Relaxed point defects in Y3AlN (Pm-3m)

Each is one defect in a periodic cell, named by the atoms that it adds and removes. Nearby atoms may have rearranged, and its site needn't be the most stable one. Unless it was free, the lattice is the bulk crystal's, which may come from another functional.

One interstitial Be atom (Al16BeN16Y48), relaxed in r2SCAN with the lattice free:
81
Lattice="9.5512 9.5701 0 9.5512 0 9.5512 19.1025 19.1401 -19.1024" pbc="T T T"
Y 21.301 19.157 -16.91
N 26.27 26.293 -16.692
Y 26.183 23.907 -16.605
Al 14.343 14.367 -14.316
Al 19.119 19.145 -14.327
Al 23.894 19.148 -14.316
Y 21.523 21.437 -14.324
Y 31.072 26.422 -14.327
Y 16.625 14.384 -12.035
Y 28.67 21.727 -11.979
Y 19.119 16.686 -11.927
N 21.511 16.761 -11.933
Y 21.436 19.143 -11.858
Y 23.902 21.437 -11.945
N 21.51 21.528 -11.932
N 26.266 21.579 -11.944
Y 33.456 26.422 -11.943
Y 26.488 19.157 -11.723
Al 9.567 9.573 -9.541
Al 14.338 14.363 -9.541
Al 19.119 14.431 -9.541
Y 16.732 16.686 -9.541
Y 21.505 16.686 -9.541
Al 23.905 19.145 -9.541
Be 28.67 20.55 -9.541
Y 26.232 21.727 -9.541
Y 31.108 21.727 -9.541
Y 26.488 19.157 -7.359
Y 11.885 9.573 -7.223
Y 19.119 16.686 -7.154
Y 14.351 11.867 -7.136
N 11.959 11.958 -7.149
N 16.715 12.009 -7.137
N 21.511 16.761 -7.149
Y 23.905 16.852 -7.138
N 31.074 21.579 -7.137
Y 28.67 21.727 -7.103
Y 16.625 14.384 -7.047
Y 21.613 14.384 -7.047
Al 4.792 4.796 -4.765
Al 9.567 9.575 -4.754
Al 14.343 9.578 -4.765
Y 11.972 11.867 -4.757
Y 16.714 11.867 -4.773
Al 19.119 14.363 -4.76
Y 21.521 16.852 -4.754
Y 26.267 16.852 -4.776
Y 16.632 14.337 -2.476
Y 21.606 14.337 -2.476
Y 9.567 7.002 -2.416
N 7.167 7.153 -2.389
Y 14.335 11.867 -2.394
N 16.727 11.958 -2.381
Y 19.119 12.025 -2.38
N 21.519 16.723 -2.389
N 26.278 16.761 -2.381
Y 23.884 16.852 -2.392
Y 16.801 9.573 -2.307
Y 11.749 9.587 -2.171
Al 4.797 4.793 0.011
Y 7.141 7.002 0.011
Y 11.993 7.002 0.011
Al 9.567 8.8 0.011
Al 14.332 9.575 0.011
Y 16.728 12.025 0.011
Y 21.509 12.025 0.011
Al 19.119 14.286 0.011
Y 16.801 9.573 2.328
Y 4.784 2.297 2.415
Y 9.567 7.002 2.437
N 11.967 7.153 2.411
N 16.727 7.191 2.402
Y 14.332 7.282 2.413
N 16.727 11.958 2.402
Y 19.119 12.025 2.401
Y 21.606 14.337 2.498
Y 7.163 2.297 4.794
Al 9.567 4.793 4.781
Y 16.716 7.282 4.797
Y 12.061 4.814 7.068
N 11.971 2.439 7.158
